Relaxed structures: P21/m ZrSe3(001) on R-3c GaF3(01-12)

4 cells of ZrSe3(001) on 3 of GaF3(01-12), with [100] along [01-1-1]; the film is strained by −3.7% and −3.9% in the plane and +2.5% along its normal. The learned potential PET-MAD placed the film on the substrate, for up to three pairs of terminations. DFT then relaxed up to 6 Å on each side of the interface, with the rest of the substrate held and the rest of the film rigid, and the same atoms of each slab alone.

The interface (108 F, 36 Ga, 72 Se and 24 Zr atoms), relaxed in r2SCAN+rVV10:
240
Lattice="0 5.2051 0 -14.4874 0 0 0 0 64" pbc="T T F"
F -12.692 4.509 7.317
F -7.863 4.509 7.317
F -3.034 4.509 7.317
F -11 2.786 8.535
F -6.17 2.786 8.535
F -1.341 2.786 8.535
F -10.452 0.238 8.593
F -5.623 0.238 8.593
F -0.794 0.238 8.593
Ga -12.028 4.38 8.926
Ga -7.199 4.38 8.926
Ga -2.37 4.38 8.926
Ga -9.661 1.753 9.265
Ga -4.832 1.753 9.265
Ga -0.003 1.753 9.265
F -12.926 0.807 9.531
F -8.097 0.807 9.531
F -3.268 0.807 9.531
F -13.514 3.287 9.541
F -8.685 3.287 9.541
F -3.856 3.287 9.541
F -11.461 4.224 10.79
F -6.631 4.224 10.79
F -1.802 4.224 10.79
F -10.379 1.61 10.95
F -5.55 1.61 10.95
F -0.721 1.61 10.95
F -12.97 2.462 12.156
F -8.141 2.462 12.156
F -3.312 2.462 12.156
F -13.597 5.069 12.15
F -8.768 5.069 12.15
F -3.938 5.069 12.15
Ga -12.062 4.059 12.596
Ga -7.233 4.059 12.596
Ga -2.404 4.059 12.596
Ga -14.481 1.45 12.673
Ga -9.652 1.45 12.673
Ga -4.822 1.45 12.673
F -11.194 0.453 13.113
F -6.365 0.453 13.113
F -1.536 0.453 13.113
F -10.537 3.056 13.113
F -5.708 3.056 13.113
F -0.879 3.056 13.113
F -13.83 1.268 14.398
F -9.001 1.268 14.398
F -4.172 1.268 14.398
F -12.73 3.871 14.398
F -7.901 3.871 14.398
F -3.072 3.871 14.398
F -11.194 2.083 15.683
F -6.365 2.083 15.683
F -1.536 2.083 15.683
F -10.537 4.686 15.683
F -5.708 4.686 15.683
F -0.879 4.686 15.683
Ga -9.658 1.087 16.164
Ga -4.829 1.087 16.164
Ga 0 1.087 16.164
Ga -12.073 3.69 16.164
Ga -7.244 3.69 16.164
Ga -2.415 3.69 16.164
F -12.951 0.091 16.645
F -8.122 0.091 16.645
F -3.293 0.091 16.645
F -13.609 2.693 16.645
F -8.78 2.693 16.645
F -3.95 2.693 16.645
F -10.316 0.906 17.93
F -5.486 0.906 17.93
F -0.657 0.906 17.93
F -11.415 3.508 17.93
F -6.586 3.508 17.93
F -1.757 3.508 17.93
F -12.951 1.721 19.215
F -8.122 1.721 19.215
F -3.293 1.721 19.215
F -13.609 4.324 19.215
F -8.78 4.324 19.215
F -3.95 4.324 19.215
Ga -9.658 0.725 19.696
Ga -4.829 0.725 19.696
Ga 0 0.725 19.696
Ga -12.073 3.327 19.696
Ga -7.244 3.327 19.696
Ga -2.415 3.327 19.696
F -10.537 2.331 20.176
F -5.708 2.331 20.176
F -0.879 2.331 20.176
F -11.194 4.934 20.176
F -6.365 4.934 20.176
F -1.536 4.934 20.176
F -13.83 0.543 21.462
F -9.001 0.543 21.462
F -4.172 0.543 21.462
F -12.73 3.146 21.462
F -7.901 3.146 21.462
F -3.072 3.146 21.462
F -11.194 1.359 22.747
F -6.365 1.359 22.747
F -1.536 1.359 22.747
F -10.537 3.961 22.747
F -5.708 3.961 22.747
F -0.879 3.961 22.747
Ga -12.079 2.966 23.188
Ga -7.25 2.964 23.195
Ga -2.419 2.965 23.189
Ga -9.666 0.359 23.254
Ga -4.836 0.359 23.252
Ga -0.011 0.358 23.26
F -13.586 1.95 23.7
F -8.766 1.955 23.702
F -3.941 1.963 23.687
F -12.961 4.557 23.707
F -8.138 4.55 23.712
F -3.307 4.551 23.71
F -11.365 2.785 24.914
F -6.545 2.793 24.928
F -1.688 2.804 24.908
F -10.29 0.198 25.049
F -5.475 0.178 25.043
F -0.638 0.187 25.054
F -3.379 1.097 26.2
F -13.069 1.1 26.315
F -13.681 3.564 26.287
F -8.799 3.611 26.327
F -3.998 3.557 26.295
F -8.226 1.117 26.353
Ga -12.106 2.647 26.596
Ga -2.426 2.626 26.587
Ga -7.245 2.656 26.632
Ga -9.741 0.03 26.892
Ga -4.858 0.019 26.858
Ga -0.068 5.202 26.901
F -1.637 4.148 27.244
F -11.325 4.187 27.217
F -10.748 1.633 27.31
F -5.888 1.603 27.314
F -1.106 1.577 27.336
F -6.42 4.172 27.279
F -4.057 5.137 28.41
F -13.853 5.013 28.491
F -9.139 5.074 28.52
Se -8.148 3.041 30.682
Se -4.519 3.066 30.733
Se -0.894 3.109 30.742
Se -11.76 0.942 30.768
Se -0.942 0.75 31.036
Se -11.769 3.311 30.971
Se -8.114 0.708 31.116
Se -4.545 0.722 31.132
Zr -13.585 2.037 32.542
Zr -9.958 2.038 32.546
Zr -6.336 2.042 32.584
Zr -2.719 2.037 32.573
Se -13.582 4.641 33.589
Se -9.964 4.64 33.592
Se -6.339 4.638 33.611
Se -2.715 4.636 33.605
Se -11.773 2.031 34.584
Se -8.162 2.043 34.604
Se -4.524 2.04 34.617
Se -0.894 2.041 34.597
Zr -11.771 4.639 35.633
Zr -8.15 4.639 35.633
Zr -4.528 4.639 35.633
Zr -0.906 4.639 35.633
Se -13.584 0.598 37.325
Se -9.962 0.598 37.325
Se -6.34 0.598 37.325
Se -2.718 0.598 37.325
Se -13.581 3.427 37.263
Se -9.959 3.427 37.263
Se -6.337 3.427 37.263
Se -2.715 3.427 37.263
Se -11.769 2.062 40.567
Se -8.148 2.062 40.567
Se -4.526 2.062 40.567
Se -0.904 2.062 40.567
Se -11.774 4.436 40.628
Se -8.152 4.436 40.628
Se -4.531 4.436 40.628
Se -0.909 4.436 40.628
Zr -13.583 3.224 42.259
Zr -9.961 3.224 42.259
Zr -6.339 3.224 42.259
Zr -2.717 3.224 42.259
Se -13.583 0.624 43.288
Se -9.961 0.624 43.288
Se -6.339 0.624 43.288
Se -2.718 0.624 43.288
Se -11.772 3.221 44.301
Se -8.15 3.221 44.301
Se -4.528 3.221 44.301
Se -0.907 3.221 44.301
Zr -11.771 0.62 45.331
Zr -8.15 0.62 45.331
Zr -4.528 0.62 45.331
Zr -0.906 0.62 45.331
Se -13.584 1.784 47.023
Se -9.962 1.784 47.023
Se -6.34 1.784 47.023
Se -2.718 1.784 47.023
Se -13.581 4.612 46.961
Se -9.959 4.612 46.961
Se -6.337 4.612 46.961
Se -2.715 4.612 46.961
Se -11.774 0.417 50.326
Se -8.152 0.417 50.326
Se -4.531 0.417 50.326
Se -0.909 0.417 50.326
Se -11.769 3.247 50.265
Se -8.148 3.247 50.265
Se -4.526 3.247 50.265
Se -0.904 3.247 50.265
Zr -13.583 4.41 51.957
Zr -9.961 4.41 51.957
Zr -6.339 4.41 51.957
Zr -2.717 4.41 51.957
Se -13.584 1.81 52.993
Se -9.962 1.81 52.993
Se -6.34 1.81 52.993
Se -2.719 1.81 52.993
Se -11.771 4.408 53.989
Se -8.15 4.408 53.989
Se -4.528 4.408 53.989
Se -0.906 4.408 53.989
Zr -11.774 1.807 55.027
Zr -8.152 1.807 55.027
Zr -4.531 1.807 55.027
Zr -0.909 1.807 55.027
Se -13.587 0.613 56.669
Se -9.965 0.613 56.669
Se -6.343 0.613 56.669
Se -2.722 0.613 56.669
Se -13.582 2.97 56.715
Se -9.96 2.97 56.715
Se -6.338 2.97 56.715
Se -2.716 2.97 56.715

The strained slab of P21/m ZrSe3(001) alone (72 Se and 24 Zr atoms), relaxed in r2SCAN+rVV10:
96
Lattice="0 5.2051 0 -14.4874 0 0 0 0 40.32" pbc="T T F"
Se -11.774 0.942 7.193
Se -4.53 0.943 7.193
Se -8.16 3.178 7.214
Se -0.916 3.174 7.209
Se -8.152 0.81 7.362
Se -0.908 0.807 7.366
Se -11.782 3.308 7.382
Se -4.539 3.308 7.383
Zr -13.588 2.051 8.958
Zr -9.967 2.051 8.955
Zr -6.345 2.051 8.958
Zr -2.723 2.051 8.955
Se -13.589 4.655 9.988
Se -9.966 4.655 9.988
Se -6.345 4.655 9.988
Se -2.722 4.655 9.988
Se -11.777 2.046 10.992
Se -4.534 2.046 10.991
Se -8.156 2.054 10.991
Se -0.912 2.054 10.991
Zr -11.777 4.654 12.022
Zr -8.156 4.654 12.022
Zr -4.534 4.654 12.022
Zr -0.912 4.654 12.022
Se -13.59 0.612 13.714
Se -9.968 0.612 13.714
Se -6.346 0.612 13.714
Se -2.724 0.612 13.714
Se -13.587 3.441 13.652
Se -9.965 3.441 13.652
Se -6.343 3.441 13.652
Se -2.721 3.441 13.652
Se -11.775 2.076 16.956
Se -8.153 2.076 16.956
Se -4.532 2.076 16.956
Se -0.91 2.076 16.956
Se -11.78 4.45 17.017
Se -8.158 4.45 17.017
Se -4.537 4.45 17.017
Se -0.915 4.45 17.017
Zr -13.589 3.239 18.649
Zr -9.967 3.239 18.649
Zr -6.345 3.239 18.649
Zr -2.723 3.239 18.649
Se -13.589 0.638 19.677
Se -9.967 0.638 19.677
Se -6.345 0.638 19.677
Se -2.724 0.638 19.677
Se -11.778 3.235 20.691
Se -8.156 3.235 20.691
Se -4.535 3.235 20.691
Se -0.913 3.235 20.691
Zr -11.777 0.634 21.72
Zr -8.156 0.634 21.72
Zr -4.534 0.634 21.72
Zr -0.912 0.634 21.72
Se -13.587 4.627 23.35
Se -9.965 4.627 23.35
Se -6.343 4.627 23.35
Se -2.721 4.627 23.35
Se -13.59 1.798 23.412
Se -9.968 1.798 23.412
Se -6.346 1.798 23.412
Se -2.724 1.798 23.412
Se -11.78 0.431 26.715
Se -8.158 0.431 26.715
Se -4.537 0.431 26.715
Se -0.915 0.431 26.715
Se -11.775 3.261 26.654
Se -8.153 3.261 26.654
Se -4.532 3.261 26.654
Se -0.91 3.261 26.654
Zr -13.589 4.424 28.346
Zr -9.967 4.424 28.346
Zr -6.345 4.424 28.346
Zr -2.723 4.424 28.346
Se -13.59 1.824 29.382
Se -9.968 1.824 29.382
Se -6.346 1.824 29.382
Se -2.725 1.824 29.382
Se -11.777 4.422 30.378
Se -8.156 4.422 30.378
Se -4.534 4.422 30.378
Se -0.912 4.422 30.378
Zr -11.78 1.821 31.416
Zr -8.158 1.821 31.416
Zr -4.537 1.821 31.416
Zr -0.915 1.821 31.416
Se -13.593 0.627 33.058
Se -9.971 0.627 33.058
Se -6.349 0.627 33.058
Se -2.728 0.627 33.058
Se -13.588 2.984 33.105
Se -9.966 2.984 33.105
Se -6.344 2.984 33.105
Se -2.722 2.984 33.105
